Relaxed structures from a DFT study of the aqueous equilibrium [NbO(OH)3(H2O)2] + NH3 ⇌ [NbO(NH3)(OH)3(H2O)] + H2O

They can include metastable forms and fragments. Learned potentials proposed many of the starting structures.

A dissolved species (8 H, 1 N, 1 Nb and 5 O atoms, singlet), relaxed in B3LYP-D4 in a continuum of water:
15
pbc="F F F"
Nb 0.23 0.904 -0.141
N 1.262 -1.149 -0.53
H 0.697 -1.921 -0.166
H 2.179 -1.222 -0.081
H 1.398 -1.334 -1.527
O 0.971 0.563 1.661
O -0.978 2.366 0.393
O -0.852 0.281 -1.686
O 1.511 1.808 -0.895
O -1.508 -0.564 0.791
H 0.718 -0.179 2.23
H -1.808 2.154 0.846
H -0.533 0.557 -2.559
H -1.989 -1.1 0.141
H -1.3 -1.164 1.524

A dissolved species (6 H, 1 N, 1 Nb and 4 O atoms, singlet), relaxed in B3LYP-D4 in a continuum of water:
12
pbc="F F F"
Nb 0.016 -0.72 0.114
N 0.198 1.59 -0.348
H 0.958 2.033 0.176
H -0.657 2.099 -0.106
H 0.379 1.779 -1.338
O -0.111 -0.008 1.93
O -1.345 -0.557 -1.279
O -0.498 -2.533 0.618
O 1.638 -0.872 -0.481
H 0.089 -3.301 0.535
H -1.196 -0.123 -2.133
H 0.528 0.613 2.311

A dissolved species (8 H, 1 N, 1 Nb and 5 O atoms, singlet), relaxed in B3LYP-D4 in a continuum of water:
15
pbc="F F F"
Nb -0.707 -0.428 0.255
N -0.169 1.473 -0.991
H -0.505 1.418 -1.956
H -0.551 2.332 -0.587
H 0.845 1.601 -1.042
O -0.747 -2.066 1.344
O -0.097 -1.294 -1.432
O -0.215 0.811 1.736
O 1.732 -0.603 0.461
O -2.404 -0.162 0.015
H 0.086 -2.461 1.643
H -0.763 -1.406 -2.127
H -0.919 1.384 2.075
H 2.24 -0.697 -0.36
H 2.175 0.097 0.966

A dissolved species (8 H, 1 N, 1 Nb and 5 O atoms, singlet), relaxed in B3LYP-D4 in a continuum of water:
15
pbc="F F F"
Nb 0.868 0.072 0.203
N -0.319 0.619 -1.737
H 0.007 0.102 -2.557
H -0.266 1.615 -1.967
H -1.313 0.398 -1.63
O 0.106 1.808 0.751
O 1.303 -0.562 2.023
O 0.718 -1.715 -0.62
O -1.421 -0.583 0.872
O 2.418 0.581 -0.406
H -0.844 1.978 0.827
H 2.221 -0.528 2.328
H -0.125 -2.16 -0.788
H -1.55 -1.523 1.079
H -1.8 -0.101 1.623

A dissolved species with 12 outer waters (32 H, 1 N, 1 Nb and 17 O atoms, singlet), relaxed in B3LYP-D4 in a continuum of water:
51
pbc="F F F"
Nb -1.275 -0.221 1.312
N -0.984 1.722 0.039
H -1.463 1.658 -0.862
H -1.354 2.546 0.519
H -0.002 1.915 -0.166
O -1.111 -1.901 2.241
O -0.967 -1.025 -0.534
O -0.761 0.995 2.755
O 1.114 -0.161 1.109
O -3.015 0.026 1.251
H -0.384 -2.573 2.171
H -1.746 -1.501 -0.913
H -1.211 1.864 2.882
H 1.548 -0.384 0.244
H 1.471 0.742 1.326
O 0.184 0.046 -2.661
H -0.315 -0.341 -1.882
H -0.139 -0.413 -3.45
O 1.014 2.649 -2.679
H 0.333 3.215 -2.286
H 0.623 1.741 -2.689
O -2.902 -2.571 -1.752
H -2.23 -3.18 -2.147
H -3.319 -2.131 -2.508
O -0.848 -4.216 -2.601
H -0.547 -4.054 -3.508
H -0.146 -3.829 -2.023
O 2.494 -0.492 -1.233
H 1.767 -0.365 -1.884
H 2.922 0.39 -1.19
O -4.188 2.479 1.404
H -4.217 2.858 0.512
H -3.819 1.568 1.285
O -2.135 3.388 2.985
H -2.889 3.167 2.384
H -1.674 4.124 2.554
O 3.153 2.24 -1.065
H 3.927 2.739 -1.366
H 2.409 2.486 -1.676
O 0.82 -3.013 -0.771
H 0.195 -2.245 -0.645
H 1.656 -2.598 -1.04
O 2.211 2.274 1.501
H 2.583 2.381 0.591
H 1.551 2.978 1.591
O 0.909 -3.719 1.918
H 0.957 -3.562 0.946
H 1.614 -3.143 2.291
O 2.584 -1.724 2.88
H 3.5 -1.713 2.566
H 2.098 -1.118 2.272

A dissolved species with 12 outer waters (32 H, 1 N, 1 Nb and 17 O atoms, singlet), relaxed in B3LYP-D4 in a continuum of water:
51
pbc="F F F"
Nb -0.477 -0.73 0.726
N 0.246 1.07 -0.571
H -0.274 1.151 -1.447
H 0.133 1.958 -0.077
H 1.235 0.994 -0.82
O -0.646 -2.282 1.848
O -0.361 -1.638 -1.035
O 0.335 0.457 2.137
O 1.839 -1.278 0.539
O -2.136 -0.135 0.67
H 0.107 -2.727 2.315
H -1.186 -2.092 -1.353
H -0.159 1.286 2.368
H 2.211 -1.257 -0.384
H 2.419 -0.669 1.039
O -1.705 -1.966 -4.609
H -2.204 -1.25 -5.031
H -0.88 -1.54 -4.277
O 0.56 -0.841 -3.392
H 0.398 0.111 -3.484
H 0.205 -1.083 -2.487
O -2.572 -2.835 -2.098
H -3.279 -2.271 -1.708
H -2.417 -2.504 -3.011
O 3.676 1.561 -0.891
H 3.235 2.362 -1.211
H 3.405 1.475 0.054
O -1.478 4.043 0.392
H -2.018 3.36 -0.082
H -0.694 4.177 -0.161
O 2.982 -0.93 -1.898
H 3.225 -0.002 -1.667
H 2.237 -0.858 -2.531
O 2.907 1.055 1.701
H 1.946 0.973 1.948
H 3.391 1.219 2.524
O -3.036 2.083 -0.693
H -2.727 1.276 -0.217
H -2.869 1.896 -1.63
O -0.995 2.742 2.75
H -1.123 3.257 1.912
H -0.468 3.317 3.324
O -4.319 -1.263 -0.616
H -3.586 -0.836 -0.114
H -4.766 -0.531 -1.067
O 1.348 -0.737 4.356
H 2.194 -0.297 4.53
H 0.974 -0.272 3.563
O 1.429 -3.264 3.332
H 1.521 -2.373 3.756
H 2.219 -3.36 2.778
